Relaxed point defects in LaAl3O6 (C2/c)

Each is one defect in a periodic cell, named by the atoms that it adds and removes. Nearby atoms may have rearranged, and its site needn't be the most stable one. Unless it was free, the lattice is the bulk crystal's, which may come from another functional.

As in place of one Al atom (Al23AsLa8O48, charge +2), loosely relaxed in r2SCAN:
80
Lattice="-10.7848 0 0.0197 -3.0137 8.8877 5.4524 3.0137 8.8877 -5.4524" pbc="T T T"
O -4.391 8.277 -5.054
Al -0.712 8.316 -4.527
O -7.148 8.14 -4.433
La 1.974 10.353 -4.207
Al -8.496 7.104 -4.022
O 0.879 8.128 -3.77
Al -5.554 8.351 -3.668
O -1.74 8.215 -3.03
O -4.99 6.885 -2.89
O 0.454 11.461 -2.821
O -2.816 10.78 -2.645
O -8.354 6.333 -2.486
O -0.617 5.145 -2.37
O -5.858 9.475 -2.331
Al -7.581 4.966 -1.774
Al -2.164 9.42 -1.783
O -8.621 9.627 -1.781
O -3.259 14.002 -1.751
O -3.314 5.14 -1.704
Al -7.595 13.948 -1.728
La -4.665 2.831 -1.388
Al -4.69 6.171 -1.36
La 0.56 7.348 -1.449
Al -4.666 14.992 -1.395
Al -9.981 10.633 -1.333
La -4.469 11.623 -1.174
Al -7.041 9.422 -0.973
O -0.599 9.633 -1.002
Al -1.685 13.825 -0.954
O -6.021 13.964 -0.992
Al -1.731 4.989 -0.936
O -6.106 5.236 -0.881
O -8.744 13.968 -0.368
O -3.233 0.653 -0.285
O -8.836 4.886 -0.312
O -3.254 9.58 -0.329
O -6.498 1.978 -0.152
O -6.429 10.853 -0.159
O -1.086 6.363 -0.072
O -1.011 15.156 -0.06
O -4.299 7.047 0.066
O -4.392 15.865 0.061
O -9.726 11.425 0.158
O -9.687 2.386 0.275
O -2.078 3.785 0.339
O -2.126 12.651 0.328
O -7.384 8.309 0.383
Al -3.658 8.4 0.943
As -9.119 3.823 0.978
O -4.786 3.756 0.991
O -10.124 8.189 0.961
Al -9.097 12.835 0.958
O -4.754 12.59 1.069
Al -6.126 2.709 1.345
La -5.993 6.216 1.448
Al -11.512 7.223 1.395
La -11.533 10.549 1.386
Al -6.181 11.616 1.356
La -6.142 14.941 1.391
O -7.533 12.647 1.739
O -7.629 3.639 1.779
Al -3.201 3.945 1.762
O -2.11 8.231 1.754
Al -8.549 8.351 1.76
Al -3.179 12.85 1.82
O -10.266 3.999 2.208
O -4.794 8.255 2.374
O -10.196 12.736 2.391
O -7.959 6.897 2.556
O -2.429 11.568 2.728
O -5.923 10.765 2.825
O -11.223 6.437 2.892
O -3.602 5.123 3.046
O -8.904 9.467 3.116
Al -5.223 9.42 3.655
O -11.619 9.6 3.738
La -2.293 7.239 4.09
Al -12.99 10.577 4.111
O -3.627 9.632 4.404
Al -10.047 9.387 4.51

As in place of one Al atom (Al23AsLa8O48), loosely relaxed in r2SCAN:
80
Lattice="-10.7848 0 0.0197 -3.0137 8.8877 5.4524 3.0137 8.8877 -5.4524" pbc="T T T"
O -7.088 8.143 -4.539
Al -0.718 8.411 -4.515
Al 2.245 7.231 -4.208
O 0.892 8.255 -3.787
La -8.361 10.538 -3.838
Al -5.553 8.316 -3.686
O -1.766 8.347 -3.039
O -4.868 6.996 -2.783
O 0.446 11.35 -2.832
O -8.236 6.394 -2.726
O -3.048 10.827 -2.659
O -0.676 5.049 -2.446
O -6.098 9.448 -2.397
O -7.341 12.202 -2.387
Al -7.487 5.064 -1.898
Al -2.271 9.515 -1.764
O -3.315 5.089 -1.677
O -3.291 13.962 -1.692
O -8.73 9.478 -1.583
Al -7.688 13.757 -1.632
La 0.639 7.274 -1.506
La -4.967 11.688 -1.499
La -4.702 2.818 -1.43
Al -4.613 6.193 -1.285
Al 0.722 10.59 -1.314
Al -4.63 15.02 -1.284
Al -1.714 4.918 -0.955
O -6.057 5.293 -0.903
Al -7.109 9.291 -0.882
O -0.716 9.686 -0.917
Al -1.687 13.835 -0.94
O -6.086 14.115 -0.949
O -8.787 5.025 -0.704
O -3.381 9.549 -0.356
O -8.807 14.055 -0.254
O -6.484 1.943 -0.163
O -1.093 6.364 -0.21
O -1.116 15.345 -0.25
O -6.385 10.595 0.006
O -9.664 2.697 0.212
O -4.247 6.986 0.194
O -9.707 11.413 0.164
O -4.302 15.805 0.214
O -1.987 3.83 0.421
O -7.395 8.118 0.414
O -1.908 12.766 0.45
O -7.392 17.133 0.39
As -9.226 4.322 0.838
O -10.104 8.011 0.946
O -4.69 12.54 0.875
O -4.752 3.69 0.957
Al -3.643 8.429 0.973
Al -9.043 12.803 0.962
Al -6.209 2.785 1.303
Al -0.739 7.072 1.314
Al -6.052 11.566 1.371
La -6.102 14.926 1.439
La -5.999 6.167 1.503
La -11.462 10.495 1.461
O -7.601 3.893 1.552
O -2.045 8.186 1.716
O -7.431 12.611 1.655
Al -3.159 12.788 1.734
Al -3.178 3.863 1.769
Al -8.578 8.284 1.777
O -10.043 12.688 2.437
O -4.702 8.34 2.453
O -2.5 11.445 2.646
O -7.851 7.012 2.713
O -11.335 6.136 2.774
O -5.795 10.885 2.919
O -3.63 5.032 3.049
O -9.095 9.487 3.012
Al -5.193 9.48 3.76
O -11.723 9.612 3.841
La -2.253 7.244 4.022
Al -13.058 10.69 4.191
Al -10.106 9.395 4.522
O -3.68 9.771 4.62
O -6.477 9.497 5.021

As in place of one Al atom (Al23AsLa8O48, charge -2), loosely relaxed in r2SCAN:
80
Lattice="-10.7848 0 0.0197 -3.0137 8.8877 5.4524 3.0137 8.8877 -5.4524" pbc="T T T"
O -4.515 8.304 -5.077
Al -0.694 8.351 -4.5
O -7.214 8.224 -4.36
La 2.135 10.513 -4.214
Al -8.578 7.21 -3.886
O 0.797 8.192 -3.594
Al -5.611 8.391 -3.642
O -1.988 8.296 -3.256
O -5.047 6.907 -2.919
O 0.528 11.575 -2.935
O -2.783 10.816 -2.511
O -8.257 6.514 -2.353
O -0.473 4.998 -2.328
O -5.813 9.489 -2.288
O -0.477 13.979 -2.155
O -3.388 5.043 -1.998
Al -2.192 9.313 -1.818
O -8.553 9.802 -1.778
O -3.192 14.177 -1.821
Al -7.668 4.996 -1.734
Al -7.548 13.824 -1.653
Al -4.71 6.063 -1.469
Al 0.755 10.684 -1.461
Al -4.624 15.087 -1.444
La -4.435 2.726 -1.198
Al -1.827 5.016 -1.179
O -0.562 9.549 -1.211
La -4.469 11.771 -1.19
O -6.056 5.059 -1.011
La -10.161 7.248 -0.975
Al -7.024 9.49 -0.962
O -5.916 13.997 -1.006
Al -1.71 13.9 -0.887
O -1.671 6.693 -0.661
O -3.13 0.594 -0.329
O -3.136 9.425 -0.254
O -8.655 5.064 -0.217
O -6.384 10.909 -0.165
O -8.527 13.873 -0.137
O -6.31 1.906 0.018
O -4.442 6.927 -0.004
O -4.372 15.918 0.031
O -9.765 2.549 0.134
O -2.181 3.756 0.063
O -9.997 11.515 0.061
O -1.067 15.194 0.096
O -2.363 12.685 0.238
O -7.342 8.385 0.411
Al -3.597 8.144 0.905
Al -9.12 3.906 1.047
O -10.009 8.571 0.956
O -4.72 3.878 1.124
Al -9.233 12.726 1.052
O -4.903 12.679 1.143
La -6.253 6.089 1.245
La -0.858 10.209 1.204
La -6.249 15.053 1.232
As -1.105 6.227 1.365
Al -6.243 11.576 1.409
Al -6.07 2.794 1.476
O -2.039 7.865 1.736
O -7.55 3.673 1.849
Al -3.031 4.208 1.765
Al -8.517 8.491 1.82
Al -3.252 12.753 1.802
O -7.776 12.22 1.9
O -10.462 12.842 2.328
O -10.318 3.888 2.385
O -4.702 8.128 2.361
O -8.001 6.97 2.526
O -2.586 11.323 2.531
O -5.798 10.665 2.797
O -11.129 6.479 3.194
O -8.763 9.473 3.289
Al -5.093 9.324 3.619
O -11.542 9.707 3.7
Al -12.966 10.632 4.071
La -13.05 7.206 4.174
O -3.523 9.541 4.389
Al -10.022 9.455 4.558

As in place of one Al atom (Al23AsLa8O48, charge -1, atomic moments summing to 0.6 μB), loosely relaxed in r2SCAN:
80
Lattice="-10.7848 0 0.0197 -3.0137 8.8877 5.4524 3.0137 8.8877 -5.4524" pbc="T T T"
Al -0.71 8.339 -4.491
O -7.216 8.255 -4.34
La 2.172 10.509 -4.194
Al -8.56 7.186 -3.937
O 0.803 8.141 -3.615
Al -5.605 8.399 -3.617
O -1.972 8.257 -3.21
O -5.029 6.93 -2.889
O 0.481 11.483 -2.941
O -2.815 10.777 -2.52
O -8.214 6.47 -2.42
O -0.438 5.003 -2.309
O -5.827 9.516 -2.281
O -0.456 13.973 -2.269
O -3.318 5.105 -1.955
Al -2.195 9.305 -1.797
O -8.569 9.756 -1.768
O -3.172 14.183 -1.839
Al -7.64 4.972 -1.744
Al -7.535 13.865 -1.683
Al -4.678 6.079 -1.444
Al 0.756 10.664 -1.448
Al -4.613 15.07 -1.43
La -4.555 2.735 -1.249
O -0.565 9.547 -1.184
La -4.465 11.752 -1.183
Al -1.77 5.036 -1.134
La -10.043 7.318 -1.103
O -6.023 5.049 -1.026
O -5.909 13.967 -1.008
Al -7.028 9.481 -0.946
Al -1.665 13.909 -0.948
O -1.498 6.683 -0.535
O -3.185 0.605 -0.308
O -8.635 5.087 -0.222
O -3.128 9.415 -0.23
O -8.576 13.914 -0.202
O -6.367 10.865 -0.111
O -6.393 1.873 -0.012
O -4.404 6.901 0.044
O -0.982 15.196 0.023
O -4.386 15.898 0.049
O -9.783 2.577 0.104
O -9.938 11.485 0.074
O -2.18 3.881 0.187
O -2.303 12.716 0.225
O -7.426 8.337 0.372
O -7.577 17.158 0.355
Al -3.652 8.182 0.95
Al -9.126 3.915 1.03
O -10.097 8.432 0.966
Al -9.214 12.753 1.026
O -4.788 3.783 1.087
O -4.858 12.686 1.131
La -6.273 6.07 1.24
La -0.839 10.231 1.217
La -6.258 15.024 1.249
As -1.053 6.376 1.386
Al -6.206 11.606 1.428
Al -6.143 2.725 1.462
Al -3.153 4.053 1.758
O -2.091 7.858 1.789
Al -8.574 8.437 1.805
Al -3.21 12.784 1.787
O -7.579 3.656 1.856
O -7.713 12.358 1.857
O -4.785 8.201 2.349
O -10.423 12.783 2.34
O -10.339 3.924 2.357
O -8.001 6.96 2.545
O -2.577 11.327 2.501
O -5.822 10.741 2.861
O -11.026 6.575 3.192
O -8.842 9.492 3.221
Al -5.144 9.355 3.649
O -11.612 9.656 3.699
Al -13.005 10.644 4.054
La -12.932 7.284 4.256
O -3.564 9.568 4.408
Al -10.071 9.417 4.528

As in place of one Al atom (Al23AsLa8O48, charge +1, atomic moments summing to 0.8 μB), loosely relaxed in r2SCAN:
80
Lattice="-10.7848 0 0.0197 -3.0137 8.8877 5.4524 3.0137 8.8877 -5.4524" pbc="T T T"
O -4.348 8.261 -5.027
O -7.098 8.103 -4.512
Al -0.698 8.389 -4.527
Al 2.262 7.159 -4.16
La -8.531 10.442 -3.959
O 0.916 8.234 -3.805
Al -5.549 8.315 -3.677
O -1.708 8.286 -3.013
O -4.89 6.958 -2.799
O 0.46 11.4 -2.8
O -7.193 12.474 -2.789
O -2.94 10.793 -2.681
O -8.318 6.338 -2.647
O -0.697 5.076 -2.44
O -6.041 9.463 -2.387
Al -7.553 5.018 -1.814
Al -2.225 9.477 -1.765
Al -7.645 13.862 -1.669
O -3.3 13.948 -1.699
O -3.33 5.078 -1.643
O -8.711 9.523 -1.644
La 0.579 7.296 -1.513
La -4.708 2.819 -1.448
La -4.739 11.626 -1.387
Al -4.651 6.174 -1.291
Al -10.05 10.605 -1.279
Al -4.648 15.006 -1.303
Al -1.722 4.924 -0.934
O -6.102 5.292 -0.866
Al -7.1 9.346 -0.913
O -0.691 9.677 -0.908
Al -1.694 13.821 -0.947
O -6.077 14.083 -0.908
O -8.84 4.963 -0.538
O -3.395 9.568 -0.388
O -8.827 14.001 -0.342
O -6.509 1.969 -0.179
O -1.102 6.362 -0.172
O -1.105 15.291 -0.207
O -6.486 10.773 -0.118
O -4.26 7.004 0.163
O -9.685 11.408 0.188
O -4.304 15.821 0.174
O -9.678 2.588 0.269
O -1.978 3.796 0.419
O -7.351 8.225 0.438
O -1.953 12.723 0.418
O -4.753 3.699 0.947
O -10.092 8.064 0.919
O -4.687 12.515 0.924
As -9.233 4.121 0.987
Al -3.651 8.433 0.95
Al -9.062 12.835 0.963
Al -6.179 2.758 1.3
Al -0.733 7.146 1.311
Al -6.12 11.605 1.337
La -5.98 6.19 1.507
La -11.44 10.524 1.491
La -6.063 14.937 1.481
O -7.62 3.796 1.644
O -2.055 8.241 1.694
O -7.459 12.676 1.68
Al -3.185 3.885 1.765
Al -8.566 8.306 1.773
Al -3.154 12.796 1.761
O -4.702 8.306 2.443
O -10.077 12.706 2.447
O -7.897 6.962 2.671
O -2.454 11.496 2.697
O -11.288 6.258 2.788
O -5.88 10.812 2.836
O -3.648 5.067 3.028
O -9.075 9.48 3.036
Al -5.217 9.468 3.718
O -11.714 9.581 3.846
La -2.31 7.246 4.008
Al -13.039 10.658 4.19
Al -10.098 9.384 4.536
O -3.683 9.742 4.56
O -6.427 9.527 5.058

As in place of one Al atom (Al23AsLa8O48, charge +2), relaxed in HSE06:
80
Lattice="-10.7848 0 0.0197 -3.0137 8.8877 5.4524 3.0137 8.8877 -5.4524" pbc="T T T"
O -4.403 8.279 -5.055
Al -0.709 8.314 -4.529
O -7.154 8.134 -4.437
La 1.96 10.338 -4.211
Al -8.5 7.097 -4.023
O 0.879 8.127 -3.767
Al -5.561 8.345 -3.665
O -1.734 8.221 -3.031
O -4.975 6.885 -2.893
O 0.466 11.457 -2.828
O -2.823 10.782 -2.64
O -8.371 6.334 -2.482
O -0.62 5.139 -2.367
O -5.868 9.464 -2.327
Al -7.574 4.975 -1.779
Al -2.163 9.424 -1.786
O -8.625 9.63 -1.786
O -3.258 14.01 -1.753
O -3.31 5.147 -1.706
Al -7.588 13.964 -1.725
La -4.662 2.837 -1.39
Al -4.687 6.175 -1.36
La 0.547 7.354 -1.45
Al -4.663 14.998 -1.391
Al -9.983 10.636 -1.333
La -4.46 11.623 -1.17
Al -7.048 9.425 -0.968
O -0.598 9.634 -1.005
Al -1.688 13.829 -0.951
O -6.018 13.973 -0.983
Al -1.731 4.992 -0.931
O -6.106 5.246 -0.877
O -8.74 13.963 -0.371
O -3.221 0.644 -0.286
O -8.827 4.872 -0.31
O -3.25 9.581 -0.331
O -6.479 1.975 -0.156
O -6.414 10.852 -0.16
O -1.075 6.367 -0.079
O -1.004 15.161 -0.069
O -4.307 7.049 0.069
O -4.402 15.863 0.072
O -9.739 11.424 0.161
O -9.705 2.386 0.277
O -2.08 3.788 0.341
O -2.132 12.657 0.331
O -7.392 8.318 0.39
Al -3.655 8.399 0.94
O -4.781 3.748 0.987
As -9.116 3.814 0.975
O -10.127 8.185 0.956
Al -9.092 12.83 0.954
O -4.749 12.58 1.068
Al -6.12 2.704 1.344
Al -11.515 7.22 1.394
La -11.53 10.546 1.38
Al -6.179 11.612 1.358
La -6.138 14.938 1.398
La -5.988 6.222 1.452
O -7.53 12.643 1.742
O -7.632 3.622 1.776
Al -3.202 3.94 1.765
O -2.112 8.227 1.754
Al -8.556 8.35 1.765
Al -3.18 12.844 1.826
O -10.257 4.023 2.202
O -4.791 8.257 2.37
O -10.188 12.744 2.388
O -7.943 6.903 2.558
O -2.419 11.558 2.718
O -5.933 10.764 2.831
O -11.238 6.441 2.898
O -3.609 5.117 3.047
O -8.911 9.465 3.118
Al -5.221 9.421 3.65
O -11.622 9.605 3.734
La -2.296 7.237 4.087
Al -12.993 10.577 4.109
O -3.631 9.637 4.407
Al -10.052 9.389 4.513

As in place of one Al atom (Al23AsLa8O48, charge +1, atomic moments summing to 0.8 μB), relaxed in HSE06:
80
Lattice="-10.7848 0 0.0197 -3.0137 8.8877 5.4524 3.0137 8.8877 -5.4524" pbc="T T T"
O -4.36 8.273 -5.031
O -7.098 8.1 -4.507
Al -0.698 8.38 -4.525
Al 2.261 7.161 -4.15
La -8.536 10.446 -3.963
O 0.913 8.231 -3.793
Al -5.549 8.314 -3.672
O -1.705 8.292 -3.01
O -4.879 6.956 -2.807
O 0.47 11.401 -2.804
O -7.195 12.48 -2.799
O -2.952 10.794 -2.674
O -8.332 6.344 -2.632
O -0.696 5.072 -2.442
O -6.038 9.459 -2.383
Al -7.551 5.025 -1.811
Al -2.225 9.48 -1.765
O -3.328 5.089 -1.653
O -8.708 9.531 -1.654
Al -7.642 13.863 -1.673
O -3.295 13.957 -1.709
La 0.581 7.307 -1.506
La -4.701 2.825 -1.437
La -4.738 11.632 -1.387
Al -4.651 6.179 -1.294
Al -10.049 10.606 -1.281
Al -4.646 15.008 -1.309
Al -1.724 4.935 -0.937
O -6.103 5.303 -0.864
Al -7.101 9.354 -0.913
O -0.691 9.681 -0.91
Al -1.696 13.833 -0.944
O -6.077 14.089 -0.91
O -8.828 4.937 -0.528
O -3.388 9.565 -0.382
O -8.818 13.99 -0.34
O -6.491 1.967 -0.182
O -1.085 6.364 -0.174
O -1.087 15.293 -0.202
O -6.471 10.774 -0.119
O -4.272 7.007 0.164
O -9.704 11.403 0.192
O -4.319 15.821 0.172
O -9.697 2.576 0.267
O -1.991 3.807 0.412
O -7.358 8.232 0.434
O -1.963 12.733 0.416
O -4.754 3.695 0.949
O -10.089 8.059 0.916
O -4.691 12.507 0.921
As -9.228 4.096 0.985
Al -3.647 8.427 0.953
Al -9.064 12.824 0.963
Al -6.175 2.751 1.302
Al -0.729 7.144 1.313
Al -6.124 11.602 1.342
La -5.981 6.188 1.5
La -11.446 10.52 1.484
La -6.069 14.939 1.471
O -7.625 3.777 1.646
O -2.055 8.231 1.703
O -7.464 12.671 1.688
Al -3.189 3.882 1.765
Al -8.566 8.302 1.773
Al -3.16 12.79 1.759
O -4.705 8.309 2.443
O -10.079 12.716 2.447
O -7.882 6.961 2.662
O -2.446 11.492 2.686
O -11.299 6.261 2.796
O -5.895 10.81 2.843
O -3.649 5.064 3.03
O -9.072 9.475 3.035
Al -5.215 9.472 3.719
O -11.708 9.586 3.834
La -2.303 7.247 4.017
Al -13.038 10.653 4.179
Al -10.095 9.389 4.532
O -3.684 9.751 4.565
O -6.416 9.518 5.064

As in place of one Al atom (Al23AsLa8O48), loosely relaxed in HSE06:
80
Lattice="-10.7848 0 0.0197 -3.0137 8.8877 5.4524 3.0137 8.8877 -5.4524" pbc="T T T"
O -7.088 8.139 -4.539
Al -0.719 8.404 -4.515
Al 2.245 7.232 -4.204
O 0.887 8.248 -3.779
La -8.357 10.546 -3.833
Al -5.555 8.311 -3.684
O -1.764 8.357 -3.039
O -4.858 6.991 -2.789
O 0.457 11.351 -2.837
O -8.248 6.399 -2.718
O -3.067 10.83 -2.652
O -0.678 5.04 -2.448
O -6.099 9.442 -2.396
O -7.339 12.198 -2.379
Al -7.485 5.071 -1.9
Al -2.271 9.522 -1.765
O -3.312 5.097 -1.682
O -3.289 13.969 -1.7
O -8.73 9.48 -1.589
Al -7.686 13.754 -1.637
La 0.641 7.281 -1.509
La -4.978 11.692 -1.504
La -4.693 2.822 -1.425
Al -4.613 6.196 -1.286
Al 0.724 10.594 -1.316
Al -4.63 15.021 -1.288
Al -1.714 4.925 -0.956
O -6.06 5.303 -0.901
Al -7.112 9.299 -0.882
O -0.716 9.696 -0.917
Al -1.69 13.845 -0.939
O -6.086 14.118 -0.949
O -8.782 5.005 -0.703
O -3.373 9.537 -0.354
O -8.8 14.046 -0.255
O -6.467 1.946 -0.166
O -1.074 6.364 -0.215
O -1.104 15.349 -0.25
O -6.374 10.597 0.003
O -9.676 2.696 0.214
O -4.259 6.985 0.197
O -9.722 11.412 0.168
O -4.318 15.805 0.213
O -1.995 3.841 0.42
O -7.399 8.127 0.414
O -7.397 17.147 0.391
O -1.915 12.779 0.45
As -9.227 4.313 0.838
O -10.101 8.005 0.941
O -4.692 12.532 0.869
O -4.752 3.685 0.957
Al -3.639 8.421 0.975
Al -9.043 12.798 0.959
Al -6.207 2.782 1.305
Al -0.734 7.067 1.314
Al -6.054 11.564 1.373
La -6.106 14.924 1.433
O -7.605 3.885 1.544
La -5.994 6.165 1.502
La -11.468 10.498 1.462
O -2.044 8.175 1.722
O -7.434 12.606 1.659
Al -3.164 12.78 1.733
Al -3.181 3.862 1.77
Al -8.579 8.279 1.78
O -10.037 12.699 2.437
O -4.699 8.345 2.455
O -2.493 11.441 2.644
O -7.839 7.008 2.706
O -11.342 6.138 2.779
O -5.807 10.883 2.921
O -9.096 9.479 3.013
O -3.633 5.026 3.052
Al -5.19 9.485 3.761
O -11.719 9.616 3.835
La -2.25 7.24 4.028
Al -13.058 10.687 4.19
Al -10.106 9.403 4.523
O -3.682 9.779 4.626
O -6.472 9.486 5.021
